Relaxed surfaces of SnPt2Ga2 (P63/mmc)

Miller indices refer to the conventional cell with roughly a = 4.2 Å, c = 12.3 Å. A slab's termination, or an adsorbate's site, needn't be the most stable one. Unless it was free, the lattice is the bulk crystal's, which may come from another functional.

A (0001) slab (4 Ga, 4 Pt and 2 Sn atoms), relaxed in RPBE:
10
Lattice="4.1281 0 0 -2.064 3.575 0 0 0 25.9965" pbc="T T F"
Ga 2.064 1.192 7.316
Pt 0 2.383 8.195
Sn 0 0 9.697
Pt 0 2.383 11.179
Ga 2.064 1.192 12.207
Ga 0 2.383 13.789
Pt 2.064 1.192 14.817
Sn 0 0 16.3
Pt 2.064 1.192 17.801
Ga 0 2.383 18.681

A (0001) slab with C added as an adsorbate (1 C, 12 Ga, 12 Pt and 6 Sn atoms), relaxed in RPBE with the first 21 atoms held:
31
Lattice="0 7.15 0 -6.1921 3.575 0 0 0 25.9965" pbc="T T F"
Ga -2.064 1.192 6.066
Ga -4.128 4.767 6.066
Ga 0 4.767 6.066
Pt -4.128 2.383 6.945
Pt 0 2.383 6.945
Pt -2.064 5.958 6.945
Sn 0 0 8.447
Sn -2.064 3.575 8.447
Sn -4.128 7.15 8.447
Pt -4.128 2.383 9.929
Pt 0 2.383 9.929
Pt -2.064 5.958 9.929
Ga -2.064 1.192 10.957
Ga -4.128 4.767 10.957
Ga 0 4.767 10.957
Ga -4.128 2.383 12.539
Ga 0 2.383 12.539
Ga -2.064 5.958 12.539
Pt -2.064 1.192 13.567
Pt -4.128 4.767 13.567
Pt 0 4.767 13.567
Sn -2.063 3.562 15.035
Sn -4.139 7.157 15.035
Sn -0.042 7.126 15.105
Pt -4.098 4.784 16.462
Pt -0.002 4.535 16.635
Pt -2.265 8.456 16.635
Ga -1.955 6.021 17.26
Ga -0.152 2.194 17.77
Ga -4.368 9.496 17.77
C -4.963 4.285 18.154

A (0001) slab with C added as an adsorbate (1 C, 12 Ga, 12 Pt and 6 Sn atoms), relaxed in RPBE with the first 21 atoms held:
31
Lattice="0 7.15 0 -6.1921 3.575 0 0 0 25.9965" pbc="T T F"
Ga -2.064 1.192 6.066
Ga -4.128 4.767 6.066
Ga 0 4.767 6.066
Pt -4.128 2.383 6.945
Pt 0 2.383 6.945
Pt -2.064 5.958 6.945
Sn 0 0 8.447
Sn -2.064 3.575 8.447
Sn -4.128 7.15 8.447
Pt -4.128 2.383 9.929
Pt 0 2.383 9.929
Pt -2.064 5.958 9.929
Ga -2.064 1.192 10.957
Ga -4.128 4.767 10.957
Ga 0 4.767 10.957
Ga -4.128 2.383 12.539
Ga 0 2.383 12.539
Ga -2.064 5.958 12.539
Pt -2.064 1.192 13.567
Pt -4.128 4.767 13.567
Pt 0 4.767 13.567
Sn -2.034 3.566 15.037
Sn -4.158 7.141 15.037
Sn 0 7.106 15.009
Pt -4.188 4.708 16.53
Pt -2.004 8.284 16.53
Pt 0 4.689 16.662
Ga -3.977 2.377 17.389
Ga -2.215 5.952 17.389
Ga 0 2.026 17.758
C 0 3.957 18.378

A (0001) slab with CH3 added as an adsorbate (1 C, 12 Ga, 3 H, 12 Pt and 6 Sn atoms), relaxed in RPBE with the first 21 atoms held:
34
Lattice="0 7.15 0 -6.1921 3.575 0 0 0 25.9965" pbc="T T F"
Ga -2.064 1.192 6.066
Ga -4.128 4.767 6.066
Ga 0 4.767 6.066
Pt -4.128 2.383 6.945
Pt 0 2.383 6.945
Pt -2.064 5.958 6.945
Sn 0 0 8.447
Sn -2.064 3.575 8.447
Sn -4.128 7.15 8.447
Pt -4.128 2.383 9.929
Pt 0 2.383 9.929
Pt -2.064 5.958 9.929
Ga -2.064 1.192 10.957
Ga -4.128 4.767 10.957
Ga 0 4.767 10.957
Ga -4.128 2.383 12.539
Ga 0 2.383 12.539
Ga -2.064 5.958 12.539
Pt -2.064 1.192 13.567
Pt -4.128 4.767 13.567
Pt 0 4.767 13.567
Sn -2.07 3.579 15.074
Sn 0 7.143 15.074
Sn -4.122 7.153 15.074
Pt -1.991 1.234 16.575
Pt 0 4.683 16.575
Pt -4.201 4.809 16.575
Ga -4.128 2.383 17.415
Ga -2.064 5.958 17.415
Ga 0 2.383 17.92
C 0 2.383 19.933
H -0.008 1.349 20.301
H -0.892 2.908 20.301
H -5.292 6.468 20.301

A (0001) slab with CH3 added as an adsorbate (1 C, 12 Ga, 3 H, 12 Pt and 6 Sn atoms), relaxed in RPBE with the first 21 atoms held:
34
Lattice="0 7.15 0 -6.1921 3.575 0 0 0 25.9965" pbc="T T F"
Ga -2.064 1.192 6.066
Ga -4.128 4.767 6.066
Ga 0 4.767 6.066
Pt -4.128 2.383 6.945
Pt 0 2.383 6.945
Pt -2.064 5.958 6.945
Sn 0 0 8.447
Sn -2.064 3.575 8.447
Sn -4.128 7.15 8.447
Pt -4.128 2.383 9.929
Pt 0 2.383 9.929
Pt -2.064 5.958 9.929
Ga -2.064 1.192 10.957
Ga -4.128 4.767 10.957
Ga 0 4.767 10.957
Ga -4.128 2.383 12.539
Ga 0 2.383 12.539
Ga -2.064 5.958 12.539
Pt -2.064 1.192 13.567
Pt -4.128 4.767 13.567
Pt 0 4.767 13.567
Sn -6.15 3.599 15.004
Sn -2.106 3.599 15.004
Sn -4.128 7.102 15.004
Pt -2.064 1.192 16.47
Pt 0 4.766 16.47
Pt -4.127 4.767 16.798
Ga -0.124 2.455 17.322
Ga -1.938 6.031 17.321
Ga -4.128 9.389 17.322
C -4.123 4.768 18.977
H -5.013 4.256 19.369
H -3.234 4.254 19.366
H -4.121 5.796 19.367

A (0001) slab (12 Ga, 12 Pt and 6 Sn atoms), relaxed in RPBE with the first 21 atoms held:
30
Lattice="0 7.15 0 -6.1921 3.575 0 0 0 25.9965" pbc="T T F"
Ga -2.064 1.192 6.066
Ga -4.128 4.767 6.066
Ga 0 4.767 6.066
Pt -4.128 2.383 6.945
Pt 0 2.383 6.945
Pt -2.064 5.958 6.945
Sn 0 0 8.447
Sn -2.064 3.575 8.447
Sn -4.128 7.15 8.447
Pt -4.128 2.383 9.929
Pt 0 2.383 9.929
Pt -2.064 5.958 9.929
Ga -2.064 1.192 10.957
Ga -4.128 4.767 10.957
Ga 0 4.767 10.957
Ga -4.128 2.383 12.539
Ga 0 2.383 12.539
Ga -2.064 5.958 12.539
Pt -2.064 1.192 13.567
Pt -4.128 4.767 13.567
Pt 0 4.767 13.567
Sn 0 0 15.034
Sn -2.064 3.575 15.034
Sn -4.128 7.15 15.034
Pt -4.127 4.766 16.55
Pt 0 4.768 16.55
Pt -2.065 8.341 16.55
Ga -4.128 2.383 17.439
Ga 0 2.383 17.437
Ga -2.064 5.958 17.439
